Relaxed structures: P-31m Ta2N(10-10) on Pnma BaBr2(001)

3 cells of Ta2N(10-10) on 2 of BaBr2(001), with [0001] along [010]; the film is strained by +4.1% and +0.3% in the plane and −1.6% along its normal. The learned potential PET-MAD placed the film on the substrate, for up to three pairs of terminations. DFT then relaxed up to 6 Å on each side of the interface, with the rest of the substrate held and the rest of the film rigid, and the same atoms of each slab alone.

The interface (16 Ba, 32 Br, 27 N and 54 Ta atoms), relaxed in r2SCAN+rVV10:
129
Lattice="4.9392 0 0 0 16.4824 0 0 0 46.08" pbc="T T F"
Br 3.7 8.108 6.86
Br 3.7 16.349 6.86
Br 1.228 2.95 7.631
Ba 1.229 6.218 7.617
Br 1.228 11.191 7.631
Ba 1.229 14.459 7.617
Br 3.701 5.208 9.319
Br 3.701 13.449 9.319
Ba 3.692 2.001 9.598
Ba 3.692 10.242 9.598
Br 1.23 8 10.293
Br 1.23 16.241 10.293
Br 1.235 3.889 11.842
Br 1.235 12.13 11.842
Ba 3.704 6.171 12.357
Ba 3.704 14.412 12.357
Br 3.704 1.186 12.842
Br 3.704 9.427 12.842
Br 1.235 7.056 14.227
Br 1.235 15.297 14.227
Ba 1.235 2.07 14.712
Ba 1.235 10.311 14.712
Br 3.704 4.352 15.228
Br 3.704 12.593 15.228
Br 3.704 0.231 16.804
Br 3.704 8.473 16.804
Ba 1.235 6.191 17.319
Ba 1.235 14.432 17.319
Br 1.235 2.935 17.804
Br 1.235 11.176 17.804
Br 3.704 5.306 19.189
Br 3.704 13.547 19.189
Ba 3.704 2.051 19.674
Ba 3.704 10.292 19.674
Br 1.235 8.01 20.19
Br 1.235 16.251 20.19
Br 1.236 4.042 21.649
Br 1.273 12.218 21.887
Ba 3.665 6.172 22.286
Ba 3.924 14.526 22.405
Br 3.891 1.235 22.703
Br 3.46 9.3 22.719
Ba 1.423 2.323 24.497
Br 1.646 15.498 24.501
Br 1.076 6.887 24.643
Ba 0.922 10.074 24.567
Br 3.695 4.392 24.952
Br 3.546 12.255 25.21
N 1.257 3.434 27.212
N 1.318 9.026 27.212
Ta 2.389 5.207 27.326
Ta 0.28 7.218 27.34
N 1.299 14.402 27.347
Ta 2.342 16.192 27.28
Ta 0.198 12.722 27.363
Ta 0.238 1.645 27.517
Ta 2.347 10.797 27.466
N 3.797 6.219 28.588
N 3.683 0.668 28.662
Ta 2.567 2.559 28.681
Ta 0.05 4.383 28.694
Ta 2.568 8.053 28.655
Ta 0.031 9.861 28.684
N 3.791 11.745 28.684
Ta 0.011 15.362 28.723
Ta 2.573 13.592 28.772
Ta 0.014 1.607 30.242
N 1.297 3.469 30.207
Ta 2.547 5.339 30.188
Ta 0.053 7.106 30.206
N 1.301 8.959 30.218
Ta 2.555 10.821 30.236
Ta 0.07 12.587 30.223
N 1.282 14.461 30.25
Ta 2.501 16.329 30.216
Ta 2.513 2.588 31.744
Ta 0.056 4.379 31.734
N 1.299 6.22 31.737
Ta 2.538 8.062 31.723
Ta 0.051 9.866 31.73
Ta 0.048 15.361 31.741
N 1.286 0.728 31.759
N 1.294 11.708 31.761
Ta 2.527 13.554 31.766
Ta 0.025 1.641 33.239
N 3.762 3.469 33.236
Ta 2.553 5.302 33.238
Ta 0.025 7.135 33.239
N 3.762 8.963 33.236
Ta 2.553 10.796 33.238
Ta 0.025 12.629 33.239
N 3.762 14.457 33.236
Ta 2.553 16.29 33.238
N 1.292 0.725 34.723
Ta 2.525 2.563 34.731
Ta 0.058 4.377 34.728
N 1.292 6.219 34.723
Ta 2.525 8.057 34.731
Ta 0.058 9.871 34.728
N 1.292 11.713 34.723
Ta 2.525 13.551 34.731
Ta 0.058 15.365 34.728
Ta 0.047 1.624 36.232
Ta 2.532 5.32 36.234
Ta 0.047 7.118 36.232
Ta 2.532 10.814 36.234
Ta 0.047 12.612 36.232
Ta 2.532 16.308 36.234
N 1.291 3.47 36.252
N 1.291 8.964 36.252
N 1.291 14.458 36.252
Ta 2.573 2.523 37.747
Ta 0.006 4.41 37.744
Ta 2.573 8.017 37.747
Ta 0.006 9.904 37.744
Ta 2.573 13.511 37.747
Ta 0.006 15.399 37.744
N 3.761 0.719 37.831
N 3.761 6.213 37.831
N 3.761 11.707 37.831
Ta 0.287 1.703 39.071
Ta 2.296 5.231 39.076
Ta 0.287 7.197 39.071
Ta 2.296 10.725 39.076
Ta 0.287 12.691 39.071
Ta 2.296 16.219 39.076
N 1.287 3.47 39.214
N 1.287 8.965 39.214
N 1.287 14.459 39.214

The strained slab of P-31m Ta2N(10-10) alone (27 N and 54 Ta atoms), relaxed in r2SCAN+rVV10:
81
Lattice="4.9392 0 0 0 16.4824 0 0 0 25.6" pbc="T T F"
N 1.271 3.505 6.877
N 1.271 8.999 6.877
N 1.271 14.494 6.877
Ta 0.223 1.766 6.969
Ta 2.319 5.244 6.968
Ta 0.223 7.26 6.969
Ta 2.319 10.738 6.968
Ta 0.223 12.755 6.969
Ta 2.319 16.232 6.968
N 3.74 0.758 8.202
N 3.74 6.253 8.202
N 3.74 11.747 8.202
Ta 2.563 2.58 8.267
Ta 4.918 4.43 8.266
Ta 2.563 8.074 8.267
Ta 4.918 9.925 8.266
Ta 2.563 13.568 8.267
Ta 4.918 15.419 8.266
Ta 0.034 1.652 9.777
N 1.271 3.505 9.792
Ta 2.508 5.359 9.776
Ta 0.034 7.146 9.777
N 1.271 8.999 9.792
Ta 2.508 10.853 9.776
Ta 0.034 12.64 9.777
N 1.271 14.494 9.792
Ta 2.508 16.347 9.776
N 1.271 0.758 11.321
Ta 2.507 2.604 11.303
Ta 0.035 4.407 11.302
N 1.271 6.252 11.321
Ta 2.506 8.098 11.303
Ta 0.035 9.901 11.302
N 1.271 11.746 11.321
Ta 2.507 13.592 11.303
Ta 0.035 15.395 11.302
Ta 0.006 1.675 12.802
N 3.744 3.503 12.8
Ta 2.535 5.336 12.801
Ta 0.006 7.169 12.802
N 3.744 8.997 12.8
Ta 2.535 10.83 12.801
Ta 0.006 12.663 12.802
N 3.744 14.491 12.8
Ta 2.535 16.324 12.801
N 1.273 0.759 14.286
Ta 2.507 2.597 14.295
Ta 0.04 4.411 14.292
N 1.273 6.253 14.286
Ta 2.507 8.091 14.295
Ta 0.04 9.905 14.292
N 1.273 11.747 14.286
Ta 2.507 13.585 14.295
Ta 0.04 15.399 14.292
Ta 0.028 1.658 15.796
N 1.272 3.504 15.815
Ta 2.513 5.354 15.798
Ta 0.028 7.152 15.796
N 1.272 8.998 15.815
Ta 2.513 10.848 15.798
Ta 0.028 12.646 15.796
N 1.272 14.492 15.815
Ta 2.513 16.342 15.798
Ta 2.554 2.557 17.311
Ta 4.927 4.444 17.307
Ta 2.554 8.051 17.311
Ta 4.927 9.938 17.307
Ta 2.554 13.545 17.311
Ta 4.927 15.433 17.307
N 3.742 0.753 17.394
N 3.742 6.247 17.394
N 3.742 11.741 17.394
Ta 0.268 1.737 18.635
Ta 2.278 5.265 18.64
Ta 0.268 7.231 18.635
Ta 2.278 10.759 18.64
Ta 0.268 12.725 18.635
Ta 2.278 16.253 18.64
N 1.269 3.505 18.777
N 1.269 8.999 18.777
N 1.269 14.493 18.777
